Relaxed structures from a DFT study of an interstitial O2 molecule in amorphous InGaZnO4

They can include metastable forms and reference structures, such as a clean host or a free molecule. Learned potentials proposed many of the starting structures, and made any amorphous part.

A periodic cell (24 Ga, 24 In, 98 O and 24 Zn atoms, net moment 2 μB), relaxed in r2SCAN:
170
Lattice="12.9342 0 0 0 12.9342 0 0 0 12.9342" pbc="T T T"
O 1.113 1.363 0.036
O 0.457 11.262 0.115
O 12.075 3.233 0.221
O 11.566 8.578 0.234
O 1.999 4.364 0.269
In 7.731 8.717 0.258
In 10.202 11.81 0.307
O 5.349 11.234 0.407
In 10.22 4.064 0.62
O 8.235 5.218 0.797
Zn 3.846 3.74 0.893
O 0.955 6.922 0.934
O 8.828 2.526 0.962
O 10.863 6.054 0.974
Zn 7.113 3.604 1.122
O 2.684 9.532 1.098
Zn 7.082 11.416 1.271
O 11 0.342 1.483
Zn 2.194 1.291 1.624
Zn 12.167 1.919 1.638
O 4.612 7.49 1.599
Ga 1.577 10.948 1.568
In 4.647 9.795 1.762
O 2.763 12.364 1.805
O 9.058 8.102 1.871
Ga 10.76 8.875 1.861
In 2.508 7.604 2.015
O 6.699 9.52 1.989
Zn 12.457 6.299 2.068
Ga 8.847 6.283 2.167
O 7.924 12.777 2.17
O 10.447 10.64 2.251
O 5.642 3.931 2.353
O 3.075 2.787 2.555
In 9.393 1.317 2.694
O 10.76 2.987 2.709
O 0.473 0.969 2.802
Zn 11.976 12.244 2.913
In 5.254 5.906 2.973
O 0.434 10.868 2.998
O 5.225 0.505 3.079
O 11.807 7.961 3.103
O 3.087 5.895 3.24
O 7.235 6.543 3.237
Zn 4.928 2.418 3.331
O 0.034 4.94 3.313
Ga 3.726 12.413 3.363
Zn 7.409 8.588 3.535
In 1.911 4.157 3.623
O 9.724 5.745 3.714
O 4.194 10.652 3.689
O 2.296 8.667 3.762
Ga 6.902 12.9 3.781
O 10.429 12.892 4.135
O 7.805 1.528 4.18
In 11.289 4.191 4.315
In 0.337 9.209 4.309
In 9.654 10.897 4.371
O 7.485 11.223 4.434
Ga 0.984 1.055 4.538
O 2.769 0.373 4.703
O 9.008 8.826 4.713
In 10.636 7.469 4.841
Zn 7.895 5.532 4.879
O 1.024 2.818 5.001
Zn 2.367 6.721 5.067
O 6.213 8.82 5.149
Ga 3.319 9.605 5.098
O 5.439 5.91 5.165
O 11.501 9.834 5.171
O 5.084 2.743 5.312
O 0.533 7.293 5.312
O 12.835 0.1 5.662
O 2.793 4.766 5.729
O 5.948 12.824 5.734
Ga 6.226 10.789 5.778
O 11.014 2.782 5.878
O 8.058 3.909 5.905
O 11.04 5.622 5.945
Ga 4.615 4.457 5.96
O 3.539 7.948 5.972
O 1.655 10.083 6.024
In 7.118 2.001 6.077
Ga 5.292 7.554 6.145
In 10.79 0.621 6.168
In 4.159 0.886 6.254
O 4.44 10.529 6.336
Zn 7.949 8.512 6.386
O 7.99 6.595 6.502
O 9.987 11.492 6.487
Zn 1.019 11.892 6.617
Ga 9.599 3.484 6.843
In 1.492 3.426 6.921
In 12.641 6.502 7.004
O 10.885 8.017 7.008
Ga 11.132 9.943 7.017
O 8.965 1.67 7.129
O 7.261 10.119 7.268
O 2.765 12.528 7.447
O 3.3 2.42 7.571
O 5.412 4.56 7.648
Zn 9.706 6.508 7.643
Ga 1.248 9.378 7.756
O 5.861 1.593 7.889
O 12.753 10.679 7.87
Zn 8.689 11.265 7.909
O 0.671 1.823 8.016
O 0.554 4.894 7.964
O 5.699 7.64 7.966
Ga 3.731 11.032 7.972
O 9.701 4.618 8.32
O 0.65 7.793 8.305
In 6.977 5.98 8.407
O 10.999 0.47 8.507
Ga 4.844 3.026 8.475
Zn 2.207 0.976 8.734
O 2.67 9.806 8.824
O 10.239 10.205 8.762
O 8.481 7.409 8.898
O 5.223 11.316 8.94
Zn 6.106 0.076 9.039
Zn 9.166 1.195 9.03
O 3.215 6.733 9.026
In 6.155 9.353 9.112
O 8.015 12.574 9.124
Ga 12.316 1.585 9.277
O 3.178 5.582 9.383
In 11.622 11.593 9.573
Zn 0.387 4.438 9.812
O 11.768 3.201 9.92
Ga 10.062 3.978 10.054
Zn 0.132 7.53 10.122
In 9.529 8.68 10.106
O 0.058 0.086 10.241
O 4.582 3.137 10.241
O 8.958 2.556 10.309
O 7.039 5.163 10.286
O 7.765 9.838 10.302
O 2.97 0.683 10.413
O 11.221 7.525 10.52
O 1.521 3.114 10.759
O 4.907 9.461 10.889
O 0.758 9.158 10.998
In 2.818 9.176 10.997
Ga 3.168 2.36 11.117
O 0.546 5.894 11.061
In 7.933 11.728 11.08
O 5.957 12.674 11.142
Zn 5.885 4.097 11.341
O 10.005 5.058 11.547
O 11.104 10.806 11.479
O 2.966 11.19 11.615
Ga 4.793 11.231 11.564
Zn 7.976 6.021 11.738
In 1.51 12.667 11.717
O 9.267 0.134 11.833
O 3.134 7.236 12.005
O 9.082 7.674 11.975
Zn 8.504 1.882 12.066
Ga 10.774 6.879 12.206
Ga 12.519 9.825 12.221
Zn 5.466 1.168 12.338
O 6.476 7.369 12.292
O 6.678 2.617 12.382
Ga 1.714 6.031 12.434
Ga 0.791 3.131 12.465
Ga 4.824 6.824 12.714
O 3.834 2.011 12.815
O 4.877 5.005 12.774
O 8.394 10.682 12.908

A periodic cell (24 Ga, 24 In, 98 O and 24 Zn atoms, net moment 2 μB), relaxed in HSE06:
170
Lattice="12.9342 0 0 0 12.9342 0 0 0 12.9342" pbc="T T T"
O 1.129 1.368 0.027
O 0.481 11.255 0.116
O 12.069 3.222 0.226
O 11.563 8.598 0.245
O 1.982 4.378 0.257
In 7.738 8.701 0.279
In 10.184 11.802 0.303
O 5.349 11.219 0.434
In 10.223 4.075 0.598
O 8.248 5.224 0.803
Zn 3.82 3.741 0.874
O 8.844 2.54 0.956
O 10.888 6.044 0.953
O 0.978 6.919 0.95
Zn 7.116 3.613 1.111
O 2.703 9.532 1.129
Zn 7.098 11.396 1.281
O 10.978 0.324 1.484
Zn 2.164 1.287 1.642
Zn 12.131 1.914 1.649
O 4.607 7.477 1.616
Ga 1.585 10.943 1.576
In 4.657 9.787 1.78
O 2.75 12.368 1.827
O 9.065 8.079 1.866
Ga 10.757 8.873 1.872
In 2.515 7.607 2.03
O 6.701 9.504 1.995
Zn 12.465 6.292 2.068
Ga 8.828 6.273 2.186
O 7.902 12.791 2.171
O 10.42 10.632 2.254
O 5.644 3.938 2.354
O 3.057 2.8 2.552
In 9.381 1.312 2.689
O 10.741 2.975 2.726
O 0.454 0.975 2.813
Zn 11.965 12.232 2.909
In 5.246 5.895 2.981
O 0.421 10.848 2.987
O 5.218 0.509 3.104
O 11.798 7.955 3.113
O 3.083 5.89 3.246
O 7.223 6.532 3.246
Zn 4.912 2.427 3.326
O 0.026 4.922 3.32
Ga 3.727 12.41 3.369
Zn 7.406 8.575 3.544
In 1.906 4.162 3.631
O 9.716 5.744 3.723
O 4.184 10.647 3.684
O 2.285 8.669 3.766
Ga 6.9 12.906 3.787
O 10.418 12.879 4.139
O 7.81 1.521 4.19
In 11.274 4.19 4.309
In 0.333 9.203 4.309
In 9.653 10.895 4.384
O 7.486 11.236 4.445
Ga 0.983 1.062 4.541
O 2.768 0.377 4.699
O 9.017 8.826 4.705
In 10.635 7.469 4.84
Zn 7.892 5.524 4.898
O 1.054 2.817 5.01
Zn 2.378 6.719 5.076
Ga 3.313 9.602 5.095
O 5.427 5.913 5.166
O 6.224 8.82 5.158
O 11.509 9.838 5.172
O 5.088 2.749 5.312
O 0.545 7.296 5.315
O 12.835 0.117 5.669
O 2.799 4.763 5.732
O 5.937 12.827 5.745
Ga 6.23 10.793 5.785
O 11.004 2.776 5.859
O 8.062 3.893 5.915
O 11.055 5.636 5.93
Ga 4.617 4.458 5.963
O 3.553 7.951 5.962
O 1.655 10.079 6.028
In 7.122 1.998 6.074
Ga 5.3 7.559 6.146
In 10.788 0.615 6.155
In 4.158 0.895 6.234
O 4.44 10.523 6.321
Zn 7.954 8.514 6.375
O 7.968 6.594 6.516
O 9.996 11.483 6.494
Zn 1.009 11.885 6.607
Ga 9.6 3.458 6.843
In 1.505 3.425 6.923
In 12.651 6.502 6.988
O 10.87 8.017 6.99
Ga 11.136 9.937 7.016
O 8.973 1.65 7.116
O 7.268 10.121 7.261
O 2.767 12.53 7.425
O 3.317 2.414 7.553
O 5.41 4.567 7.647
Zn 9.705 6.475 7.622
Ga 1.242 9.382 7.758
O 5.886 1.605 7.885
O 0.571 4.901 7.944
O 12.751 10.68 7.87
Ga 3.722 11.034 7.947
Zn 8.7 11.248 7.925
O 0.688 1.845 8.032
O 5.711 7.667 7.968
O 9.74 4.587 8.309
O 0.613 7.809 8.295
In 6.958 6.004 8.422
O 11.014 0.469 8.511
Ga 4.856 3.023 8.462
Zn 2.221 0.967 8.719
O 2.666 9.817 8.816
O 10.258 10.195 8.774
O 8.514 7.35 8.914
O 5.224 11.323 8.887
Zn 6.12 0.069 9.018
Zn 9.174 1.185 9.022
O 3.212 6.735 9.001
In 6.137 9.388 9.102
O 8.023 12.567 9.135
Ga 12.329 1.583 9.28
O 3.233 5.614 9.401
In 11.625 11.595 9.57
Zn 0.405 4.441 9.799
O 11.787 3.199 9.923
Ga 10.083 3.969 10.051
Zn 0.124 7.545 10.124
In 9.519 8.661 10.088
O 0.06 0.077 10.237
O 4.574 3.119 10.223
O 7.776 9.844 10.25
O 8.991 2.543 10.307
O 7.005 5.182 10.286
O 2.948 0.681 10.414
O 11.22 7.557 10.549
O 1.52 3.12 10.769
O 4.898 9.494 10.87
O 0.575 5.909 11.039
O 0.769 9.159 11.014
In 2.818 9.197 10.995
Ga 3.157 2.356 11.107
In 7.915 11.71 11.078
O 5.949 12.652 11.148
Zn 5.854 4.099 11.333
O 10 5.058 11.536
O 11.131 10.845 11.492
O 2.961 11.197 11.629
Ga 4.783 11.233 11.605
Zn 7.971 6.031 11.723
In 1.501 12.669 11.717
O 9.218 0.111 11.861
O 3.14 7.258 12.006
O 9.072 7.683 11.969
Zn 8.511 1.885 12.063
Ga 10.762 6.898 12.216
Ga 12.523 9.834 12.226
Zn 5.476 1.186 12.312
O 6.467 7.386 12.315
O 6.686 2.63 12.371
Ga 1.717 6.049 12.428
Ga 0.786 3.132 12.469
Ga 4.82 6.829 12.725
O 3.844 2.024 12.791
O 4.866 5.015 12.775
O 8.383 10.659 12.896

A periodic cell (24 Ga, 24 In, 98 O and 24 Zn atoms, charge -1, net moment 1 μB), relaxed in r2SCAN:
170
Lattice="12.9342 0 0 0 12.9342 0 0 0 12.9342" pbc="T T T"
O 1.048 1.342 0.013
O 4.894 4.907 0.005
In 7.573 8.759 0.045
Zn 5.463 0.939 0.143
O 12.033 3.204 0.139
O 0.423 11.268 0.088
In 10.21 11.807 0.208
O 1.877 4.344 0.344
O 11.503 8.61 0.26
In 10.237 4.091 0.587
O 5.328 11.991 0.698
O 8.235 5.147 0.786
O 8.89 2.523 0.911
Zn 3.708 3.714 0.889
O 10.833 6.092 0.938
O 0.891 6.965 1.034
O 2.621 9.569 1.01
Zn 7.156 3.524 1.21
Zn 7.197 11.457 1.324
O 10.992 0.334 1.415
In 4.64 9.93 1.544
Zn 2.182 1.307 1.579
Zn 12.168 1.899 1.56
O 4.641 7.511 1.628
Ga 1.498 10.96 1.58
O 8.938 8.108 1.728
O 6.66 9.632 1.828
O 2.69 12.368 1.808
Ga 10.628 8.895 1.871
In 2.542 7.626 2.002
O 7.86 0.053 2.091
Ga 8.807 6.292 2.101
Zn 12.358 6.38 2.132
O 10.355 10.685 2.16
O 5.798 3.917 2.521
O 3.058 2.816 2.572
In 9.423 1.358 2.672
O 10.807 2.977 2.671
O 0.465 0.995 2.783
In 5.261 5.885 2.909
Zn 11.961 12.274 2.86
O 0.335 10.849 2.973
O 5.18 0.62 3.076
O 3.09 5.907 3.234
O 7.219 6.584 3.178
O 11.625 7.974 3.164
O 0.01 4.963 3.276
Zn 7.414 8.637 3.322
Ga 3.724 12.451 3.322
Zn 4.879 2.503 3.409
In 1.874 4.198 3.599
O 9.691 5.653 3.603
O 4.194 10.682 3.593
Ga 6.88 0.103 3.727
O 2.202 8.777 3.673
O 10.448 0.012 4.09
O 7.837 1.601 4.216
In 11.292 4.181 4.281
In 0.234 9.165 4.307
In 9.662 10.983 4.32
O 7.446 11.339 4.303
Ga 0.977 1.087 4.521
O 9.013 8.996 4.463
O 2.76 0.404 4.674
Zn 7.829 5.492 4.809
In 10.362 7.365 4.875
O 6.214 8.891 4.949
O 1.007 2.856 4.991
Ga 3.261 9.653 5.008
O 5.512 5.859 5.125
Zn 2.35 6.706 5.07
O 11.501 9.972 5.187
O 0.561 7.297 5.318
O 5.066 2.778 5.391
Ga 6.164 10.872 5.608
O 12.838 0.147 5.668
O 2.796 4.795 5.733
O 5.912 12.884 5.696
O 10.951 2.77 5.84
O 3.576 7.973 5.806
O 11.092 5.575 5.884
Ga 5.323 7.574 5.892
O 7.988 3.984 5.992
Ga 4.607 4.5 6.011
O 8.506 6.848 6.025
O 1.622 10.083 6.011
In 7.086 2.027 6.11
Zn 7.916 8.63 6.127
In 10.784 0.648 6.154
In 4.119 0.911 6.264
O 4.415 10.556 6.265
O 9.965 11.572 6.448
Zn 0.988 11.872 6.578
Ga 9.574 3.504 6.838
In 1.454 3.47 6.92
In 12.584 6.545 6.996
O 10.863 8.019 7.012
Ga 11.099 9.939 6.998
O 7.273 10.204 7.072
O 8.915 1.71 7.16
O 2.759 12.557 7.418
O 3.243 2.451 7.586
Zn 9.531 6.444 7.63
O 5.935 7.643 7.611
O 5.294 4.607 7.749
Ga 1.231 9.405 7.784
Zn 8.65 11.377 7.804
O 5.771 1.562 7.938
O 12.693 10.685 7.877
Ga 3.691 11.022 7.935
O 0.615 1.858 8.002
O 0.551 4.943 7.978
O 9.797 4.607 8.315
O 0.641 7.805 8.307
O 10.94 0.49 8.503
Ga 4.777 3.015 8.525
Zn 2.149 0.993 8.707
O 10.123 10.212 8.712
In 6.548 6.056 8.846
In 6.234 9.365 8.793
O 2.6 9.912 8.832
O 8.306 7.263 8.902
O 5.191 11.187 8.953
Zn 5.969 0.048 9.131
Zn 9.091 1.202 9.055
O 7.924 12.576 9.07
Ga 12.27 1.591 9.266
In 11.548 11.598 9.533
Zn 0.406 4.442 9.816
O 11.779 3.201 9.96
O 4.554 8.278 9.971
In 9.457 8.605 9.995
Ga 10.063 3.97 10.061
Zn 0.195 7.555 10.139
O 0.008 0.083 10.207
O 4.882 7.009 10.154
O 4.535 3.195 10.29
O 7.631 9.733 10.269
O 2.929 0.673 10.372
O 8.951 2.554 10.354
O 7.055 4.92 10.443
O 11.248 7.639 10.517
O 1.579 3.129 10.767
In 7.861 11.684 10.997
O 0.509 5.891 11.092
O 5.959 12.674 11.129
Ga 3.209 2.287 11.16
O 0.88 9.059 11.177
O 11.128 10.783 11.43
Zn 5.881 3.884 11.528
O 10.016 5.099 11.517
In 2.922 9.179 11.568
O 2.997 11.273 11.604
O 9.26 0.085 11.708
In 1.453 12.661 11.672
Zn 8.02 5.913 11.801
O 9.034 7.683 11.887
Ga 4.788 11.459 11.881
Zn 8.446 1.801 12.08
Ga 10.752 6.966 12.191
Ga 12.51 9.791 12.214
O 3.072 7.151 12.283
O 6.496 7.166 12.332
O 4.987 9.643 12.295
Ga 0.755 3.109 12.412
Ga 1.577 6.018 12.542
O 6.592 2.397 12.586
Ga 4.821 6.726 12.769
O 8.334 10.707 12.83
O 3.765 1.945 12.895

A periodic cell (24 Ga, 24 In, 98 O and 24 Zn atoms, charge -1, net moment 1 μB), relaxed in HSE06:
170
Lattice="12.9342 0 0 0 12.9342 0 0 0 12.9342" pbc="T T T"
O 1.056 1.345 0.003
O 4.895 4.915 0.034
Zn 5.451 0.951 0.098
O 12.024 3.2 0.148
In 7.603 8.737 0.094
O 0.448 11.263 0.089
In 10.187 11.804 0.216
O 1.86 4.348 0.327
O 11.498 8.624 0.266
In 10.233 4.103 0.557
O 5.32 12.004 0.695
O 8.244 5.157 0.786
O 8.901 2.538 0.911
Zn 3.676 3.717 0.872
O 10.859 6.082 0.913
O 0.915 6.953 1.047
O 2.626 9.564 1.034
Zn 7.157 3.535 1.207
Zn 7.183 11.465 1.295
O 10.979 0.321 1.418
Zn 2.157 1.308 1.59
Zn 12.137 1.902 1.577
In 4.647 9.924 1.553
Ga 1.504 10.962 1.588
O 4.634 7.499 1.66
O 8.953 8.088 1.736
O 6.661 9.633 1.835
O 2.681 12.375 1.824
Ga 10.636 8.892 1.883
In 2.546 7.617 2.026
O 7.874 0.033 2.104
Ga 8.786 6.282 2.12
Zn 12.367 6.365 2.131
O 10.341 10.676 2.158
O 5.822 3.924 2.55
O 3.05 2.828 2.571
In 9.417 1.355 2.67
O 10.79 2.964 2.694
O 0.455 1.008 2.794
In 5.257 5.872 2.93
Zn 11.956 12.271 2.861
O 0.327 10.837 2.962
O 5.187 0.614 3.103
O 3.091 5.895 3.247
O 7.207 6.583 3.183
O 11.624 7.964 3.172
O 0.009 4.941 3.286
Zn 7.408 8.639 3.338
Ga 3.729 12.451 3.323
Zn 4.877 2.505 3.404
In 1.874 4.198 3.612
O 9.686 5.649 3.605
O 4.175 10.676 3.568
Ga 6.891 0.098 3.728
O 2.193 8.773 3.673
O 10.438 0 4.094
O 7.839 1.592 4.217
In 11.28 4.178 4.28
In 0.231 9.162 4.305
In 9.666 10.98 4.329
O 7.449 11.347 4.327
Ga 0.985 1.096 4.524
O 9.025 8.998 4.462
O 2.768 0.412 4.667
Zn 7.83 5.482 4.82
In 10.357 7.357 4.872
O 1.046 2.855 5.007
O 6.224 8.892 4.963
Ga 3.259 9.652 4.994
O 5.506 5.865 5.136
Zn 2.365 6.704 5.093
O 11.515 9.989 5.181
O 0.578 7.307 5.324
O 5.07 2.782 5.394
Ga 6.176 10.884 5.629
O 12.841 0.166 5.67
O 2.807 4.798 5.748
O 5.914 12.896 5.721
O 10.941 2.762 5.829
O 3.592 7.984 5.796
O 11.109 5.584 5.866
Ga 5.331 7.581 5.9
O 7.987 3.962 5.994
Ga 4.614 4.499 6.02
O 8.512 6.846 6.018
O 1.622 10.086 5.993
In 10.785 0.641 6.142
In 7.087 2.014 6.105
Zn 7.925 8.632 6.122
In 4.122 0.924 6.249
O 4.417 10.568 6.232
O 9.975 11.566 6.454
Zn 0.981 11.868 6.565
Ga 9.567 3.475 6.835
In 1.472 3.473 6.929
In 12.591 6.549 6.978
O 10.863 8.022 6.985
Ga 11.11 9.937 6.989
O 8.917 1.688 7.145
O 7.28 10.205 7.077
O 2.766 12.569 7.392
O 3.26 2.453 7.577
Zn 9.532 6.416 7.614
O 5.955 7.657 7.614
O 5.299 4.612 7.755
Ga 1.229 9.403 7.761
Zn 8.669 11.352 7.824
O 5.791 1.577 7.944
O 12.695 10.688 7.867
Ga 3.684 11.028 7.896
O 0.63 1.878 8.017
O 0.559 4.951 7.958
O 9.811 4.579 8.301
O 0.605 7.823 8.296
O 10.953 0.488 8.505
Ga 4.788 3.016 8.522
Zn 2.162 0.986 8.691
O 10.151 10.197 8.721
In 6.216 9.383 8.784
O 2.601 9.918 8.78
In 6.531 6.067 8.854
O 8.323 7.214 8.909
O 5.188 11.193 8.901
Zn 9.098 1.192 9.044
Zn 5.986 0.037 9.113
O 7.939 12.566 9.081
Ga 12.28 1.59 9.266
In 11.559 11.595 9.526
Zn 0.417 4.452 9.802
O 11.788 3.2 9.955
O 4.572 8.276 9.973
In 9.445 8.582 9.976
Ga 10.072 3.961 10.054
O 4.816 7.005 10.079
Zn 0.191 7.573 10.138
O 0.011 0.076 10.199
O 7.65 9.745 10.207
O 8.971 2.543 10.348
O 4.517 3.192 10.28
O 2.906 0.678 10.375
O 7.019 4.943 10.451
O 11.241 7.658 10.532
O 1.565 3.133 10.771
In 7.851 11.667 10.994
Ga 3.188 2.292 11.148
O 0.54 5.908 11.072
O 5.949 12.637 11.119
O 0.88 9.058 11.203
O 11.149 10.826 11.442
Zn 5.848 3.891 11.528
O 10.005 5.094 11.503
O 2.981 11.276 11.602
O 9.212 0.067 11.745
In 2.897 9.186 11.659
In 1.443 12.665 11.669
Zn 8.011 5.923 11.795
O 9.028 7.691 11.882
Ga 4.766 11.457 11.895
Zn 8.446 1.81 12.079
Ga 10.744 6.987 12.198
Ga 12.505 9.806 12.221
O 3.089 7.15 12.297
O 6.49 7.194 12.35
O 4.948 9.65 12.322
Ga 0.741 3.106 12.412
Ga 1.585 6.026 12.534
O 6.594 2.41 12.583
Ga 4.83 6.732 12.806
O 8.32 10.685 12.817
O 3.764 1.962 12.873

A periodic cell (24 Ga, 24 In, 96 O and 24 Zn atoms), relaxed in r2SCAN:
168
Lattice="12.9342 0 0 0 12.9342 0 0 0 12.9342" pbc="T T T"
Zn 5.47 0.94 0.035
In 7.601 8.779 0.014
O 1.052 1.392 0.063
O 0.409 11.287 0.101
O 12.062 3.256 0.152
In 10.203 11.84 0.242
O 1.965 4.385 0.347
O 11.508 8.598 0.256
In 10.245 4.099 0.61
O 5.34 11.97 0.629
O 8.218 5.194 0.768
O 8.873 2.558 0.933
Zn 3.808 3.729 0.901
O 10.841 6.098 0.958
O 0.97 6.99 0.988
O 2.599 9.568 1.014
Zn 7.134 3.566 1.174
Zn 7.184 11.466 1.336
O 11.009 0.365 1.428
In 4.627 9.973 1.5
Zn 2.225 1.314 1.595
Zn 12.204 1.916 1.553
O 4.618 7.502 1.594
Ga 1.486 10.982 1.597
O 8.942 8.129 1.72
O 6.635 9.618 1.793
O 2.713 12.361 1.822
Ga 10.643 8.9 1.872
O 7.9 0.035 2.112
Ga 8.82 6.313 2.095
Zn 12.417 6.396 2.084
In 2.548 7.63 2.078
O 10.383 10.693 2.167
O 5.73 3.939 2.455
O 3.084 2.818 2.578
In 9.437 1.38 2.681
O 10.827 2.998 2.673
O 0.49 1.006 2.801
In 5.268 5.913 2.944
Zn 11.991 12.318 2.877
O 0.34 10.874 2.997
O 5.211 0.6 3.082
O 11.673 7.979 3.147
O 7.224 6.603 3.176
O 0.04 4.983 3.258
O 3.114 5.921 3.282
Zn 7.415 8.66 3.307
Ga 3.75 12.441 3.339
Zn 4.909 2.486 3.399
In 1.895 4.195 3.591
O 9.688 5.676 3.615
O 4.248 10.678 3.594
Ga 6.912 0.087 3.745
O 2.228 8.852 3.674
O 10.481 0.043 4.105
O 7.856 1.603 4.22
In 11.328 4.196 4.28
In 0.269 9.181 4.323
In 9.71 10.997 4.312
O 7.489 11.304 4.294
O 9.066 8.98 4.416
Ga 1.012 1.091 4.536
O 2.787 0.379 4.705
Zn 7.86 5.526 4.808
In 10.418 7.37 4.853
O 1.022 2.867 4.995
O 6.269 8.859 5.018
Ga 3.303 9.66 5.023
Zn 2.401 6.668 5.141
O 5.55 5.874 5.17
O 11.527 9.962 5.194
O 0.613 7.29 5.299
O 5.11 2.748 5.376
Ga 6.213 10.856 5.615
O 12.889 0.153 5.701
O 5.97 12.852 5.689
O 2.85 4.774 5.759
O 3.62 7.974 5.791
O 10.966 2.82 5.871
O 11.118 5.598 5.888
O 7.981 4.023 6.012
Ga 4.662 4.466 5.999
Ga 5.357 7.575 5.995
In 7.118 2.039 6.111
O 8.478 6.846 6.098
Zn 8.025 8.668 6.068
O 1.672 10.079 6.051
In 10.831 0.684 6.164
In 4.17 0.859 6.28
O 4.472 10.54 6.277
O 10.024 11.595 6.439
Zn 1.066 11.88 6.595
Ga 9.577 3.565 6.85
In 1.498 3.453 6.928
In 12.647 6.546 6.982
O 10.911 8.038 6.999
Ga 11.16 9.97 7.008
O 7.375 10.201 7.061
O 8.935 1.763 7.178
O 2.86 12.487 7.484
O 3.285 2.421 7.571
O 5.417 4.52 7.713
Zn 9.646 6.588 7.651
O 5.743 7.556 7.822
Ga 1.288 9.411 7.83
Zn 8.72 11.428 7.794
O 5.79 1.497 7.928
O 12.752 10.701 7.908
O 0.663 1.846 8.018
O 0.594 4.943 7.968
Ga 3.796 10.923 7.985
O 9.657 4.716 8.338
O 0.649 7.815 8.314
O 10.961 0.513 8.497
Ga 4.817 2.965 8.517
In 6.858 5.902 8.576
Zn 2.197 0.964 8.702
O 10.172 10.236 8.706
O 8.28 7.503 8.823
In 6.528 9.255 8.781
O 2.707 9.798 8.876
O 5.322 11.022 8.989
Zn 9.113 1.228 9.062
O 7.972 12.578 9.082
Zn 6.007 12.891 9.081
Ga 12.288 1.622 9.261
In 11.577 11.629 9.545
Zn 0.425 4.464 9.813
O 11.763 3.257 9.87
Ga 10.057 4.01 10.059
Zn 0.208 7.551 10.143
In 9.546 8.687 10.062
O 12.915 0.133 10.257
O 8.946 2.594 10.346
O 4.543 3.218 10.265
O 2.929 0.705 10.395
O 7.059 5.02 10.376
O 7.707 9.763 10.38
O 11.254 7.583 10.497
O 1.575 3.154 10.787
In 7.874 11.739 11.034
O 0.522 5.899 11.106
O 0.815 9.11 11.15
O 5.942 12.688 11.088
Ga 3.217 2.329 11.158
O 11.079 10.781 11.425
Zn 5.908 3.93 11.458
O 10.018 5.106 11.534
O 2.955 11.33 11.623
O 9.273 0.133 11.738
In 2.798 9.248 11.69
In 1.438 12.73 11.704
Zn 7.997 5.956 11.792
Ga 4.768 11.449 11.801
O 9.06 7.681 11.89
Zn 8.459 1.849 12.083
O 3.146 7.155 12.053
Ga 10.766 6.931 12.189
O 6.464 7.262 12.179
O 4.891 9.624 12.191
Ga 12.471 9.824 12.229
O 6.598 2.435 12.537
Ga 0.798 3.169 12.455
Ga 1.672 6.039 12.495
Ga 4.842 6.769 12.753
O 3.786 1.969 12.888
O 4.933 4.947 12.871
O 8.346 10.74 12.86
